Relaxed surfaces of Sr3NiZn2 (Pnma)

Miller indices refer to the conventional cell with roughly a = 8.6 Å, b = 13.2 Å, c = 6.3 Å. A slab's termination, or an adsorbate's site, needn't be the most stable one. Unless it was free, the lattice is the bulk crystal's, which may come from another functional.

A (101) slab with H added as an adsorbate (1 H, 8 Ni, 24 Sr and 16 Zn atoms), relaxed in RPBE with the first 24 atoms held:
49
Lattice="10.7998 0 0 0 13.4916 0 0 0 25.3866" pbc="T T F"
Sr 3.135 8.032 6.714
Sr 3.135 12.206 6.714
Sr 2.756 3.373 6.794
Sr 7.463 3.373 7.738
Sr 7.408 8.068 7.912
Sr 7.408 12.17 7.912
Zn 4.901 1.173 8.207
Zn 4.901 5.572 8.207
Zn 10.694 8.057 8.493
Ni 4.774 10.119 8.485
Zn 10.694 12.181 8.493
Ni 10.647 3.373 8.741
Zn 9.616 1.154 9.031
Zn 9.616 5.592 9.031
Ni 4.586 3.373 9.23
Ni 9.547 10.119 9.282
Zn 4.548 7.915 9.582
Zn 4.548 12.322 9.582
Sr 2.009 1.196 9.858
Sr 2.009 5.55 9.858
Sr 1.992 10.119 9.943
Sr 6.422 1.262 11.167
Sr 6.422 5.484 11.167
Sr 6.439 10.119 11.25
Sr 9.852 3.373 11.628
Sr 9.882 8.001 11.733
Sr 9.882 12.236 11.733
Sr 3.485 3.373 12.932
Sr 3.487 7.937 13.049
Sr 3.487 12.301 13.049
Zn 0.942 1.225 13.303
Zn 0.942 5.521 13.303
Ni 6.727 3.373 13.589
Ni 0.916 10.119 13.664
Zn 6.739 7.907 13.825
Zn 6.739 12.331 13.825
Ni 5.674 10.119 14.164
Zn 5.569 1.318 14.404
Zn 5.569 5.428 14.404
Ni 0.547 3.373 14.591
Zn 0.599 7.892 14.638
Zn 0.599 12.345 14.638
Sr 8.899 1.368 14.998
Sr 8.899 5.378 14.998
Sr 8.875 10.119 15.155
H 10.43 3.373 15.923
Sr 2.643 10.119 16.118
Sr 2.254 1.317 16.177
Sr 2.254 5.428 16.177

A (101) slab with H added as an adsorbate (1 H, 8 Ni, 24 Sr and 16 Zn atoms), relaxed in RPBE with the first 24 atoms held:
49
Lattice="10.7998 0 0 0 13.4916 0 0 0 25.3866" pbc="T T F"
Sr 3.135 8.032 6.714
Sr 3.135 12.206 6.714
Sr 2.756 3.373 6.794
Sr 7.463 3.373 7.738
Sr 7.408 8.068 7.912
Sr 7.408 12.17 7.912
Zn 4.901 1.173 8.207
Zn 4.901 5.572 8.207
Zn 10.694 8.057 8.493
Ni 4.774 10.119 8.485
Zn 10.694 12.181 8.493
Ni 10.647 3.373 8.741
Zn 9.616 1.154 9.031
Zn 9.616 5.592 9.031
Ni 4.586 3.373 9.23
Ni 9.547 10.119 9.282
Zn 4.548 7.915 9.582
Zn 4.548 12.322 9.582
Sr 2.009 1.196 9.858
Sr 2.009 5.55 9.858
Sr 1.992 10.119 9.943
Sr 6.422 1.262 11.167
Sr 6.422 5.484 11.167
Sr 6.439 10.119 11.25
Sr 9.861 3.373 11.641
Sr 9.877 8.006 11.723
Sr 9.875 12.232 11.722
Sr 3.497 3.373 12.96
Sr 3.496 8.005 13.144
Sr 3.494 12.235 13.142
Zn 0.949 1.169 13.3
Zn 0.949 5.577 13.299
Ni 6.761 3.374 13.604
Ni 0.811 10.119 13.694
Zn 6.789 7.901 13.813
Zn 6.785 12.338 13.816
Ni 5.734 10.118 14.143
Zn 5.603 1.297 14.406
Ni 0.725 3.373 14.38
Zn 5.6 5.449 14.408
Zn 0.549 7.884 14.648
H 4.191 10.119 14.563
Zn 0.547 12.355 14.645
Sr 8.907 1.344 14.996
Sr 8.906 5.403 14.995
Sr 8.868 10.119 15.204
Sr 2.279 1.29 16.187
Sr 2.276 5.453 16.187
Sr 2.35 10.124 16.232

A (101) slab (8 Ni, 24 Sr and 16 Zn atoms), relaxed in RPBE with the first 24 atoms held:
48
Lattice="10.7998 0 0 0 13.4916 0 0 0 25.3866" pbc="T T F"
Sr 3.135 8.032 6.714
Sr 3.135 12.206 6.714
Sr 2.756 3.373 6.794
Sr 7.463 3.373 7.738
Sr 7.408 8.068 7.912
Sr 7.408 12.17 7.912
Zn 4.901 1.173 8.207
Zn 4.901 5.572 8.207
Zn 10.694 8.057 8.493
Ni 4.774 10.119 8.485
Zn 10.694 12.181 8.493
Ni 10.647 3.373 8.741
Zn 9.616 1.154 9.031
Zn 9.616 5.592 9.031
Ni 4.586 3.373 9.23
Ni 9.547 10.119 9.282
Zn 4.548 7.915 9.582
Zn 4.548 12.322 9.582
Sr 2.009 1.196 9.858
Sr 2.009 5.55 9.858
Sr 1.992 10.119 9.943
Sr 6.422 1.262 11.167
Sr 6.422 5.484 11.167
Sr 6.439 10.119 11.25
Sr 9.856 3.373 11.632
Sr 9.881 8.01 11.727
Sr 9.88 12.227 11.726
Sr 3.486 3.373 12.942
Sr 3.483 7.946 13.05
Sr 3.483 12.292 13.049
Zn 0.937 1.173 13.294
Zn 0.937 5.572 13.294
Ni 6.753 3.373 13.596
Ni 0.907 10.12 13.672
Zn 6.726 7.91 13.812
Zn 6.725 12.328 13.813
Ni 5.663 10.119 14.166
Zn 5.576 1.32 14.41
Ni 0.715 3.373 14.383
Zn 5.575 5.426 14.41
Zn 0.595 7.916 14.66
Zn 0.594 12.323 14.658
Sr 8.894 1.327 14.959
Sr 8.894 5.419 14.959
Sr 8.849 10.119 15.147
Sr 2.678 10.121 16.113
Sr 2.313 1.292 16.162
Sr 2.313 5.453 16.161

A (101) slab with S added as an adsorbate (8 Ni, 1 S, 24 Sr and 16 Zn atoms), relaxed in RPBE with the first 24 atoms held:
49
Lattice="10.7998 0 0 0 13.4916 0 0 0 25.3866" pbc="T T F"
Sr 3.135 8.032 6.714
Sr 3.135 12.206 6.714
Sr 2.756 3.373 6.794
Sr 7.463 3.373 7.738
Sr 7.408 8.068 7.912
Sr 7.408 12.17 7.912
Zn 4.901 1.173 8.207
Zn 4.901 5.572 8.207
Zn 10.694 8.057 8.493
Ni 4.774 10.119 8.485
Zn 10.694 12.181 8.493
Ni 10.647 3.373 8.741
Zn 9.616 1.154 9.031
Zn 9.616 5.592 9.031
Ni 4.586 3.373 9.23
Ni 9.547 10.119 9.282
Zn 4.548 7.915 9.582
Zn 4.548 12.322 9.582
Sr 2.009 1.196 9.858
Sr 2.009 5.55 9.858
Sr 1.992 10.119 9.943
Sr 6.422 1.262 11.167
Sr 6.422 5.484 11.167
Sr 6.439 10.119 11.25
Sr 9.834 3.373 11.609
Sr 9.866 8.011 11.731
Sr 9.866 12.227 11.731
Sr 3.512 3.373 12.918
Sr 3.514 7.938 13.066
Sr 3.514 12.3 13.066
Zn 0.959 1.178 13.222
Zn 0.959 5.568 13.222
Ni 6.75 3.373 13.582
Ni 0.917 10.119 13.667
Zn 6.767 7.9 13.834
Zn 6.767 12.338 13.834
Ni 5.709 10.119 14.168
Ni 0.668 3.373 14.312
Zn 5.601 1.319 14.413
Zn 5.601 5.427 14.413
Zn 0.606 7.885 14.63
Zn 0.606 12.352 14.63
Sr 8.93 1.385 15.081
Sr 8.93 5.361 15.081
Sr 8.894 10.119 15.164
Sr 2.622 10.119 16.118
Sr 2.151 1.353 16.213
Sr 2.151 5.392 16.213
S 10.757 3.373 16.529
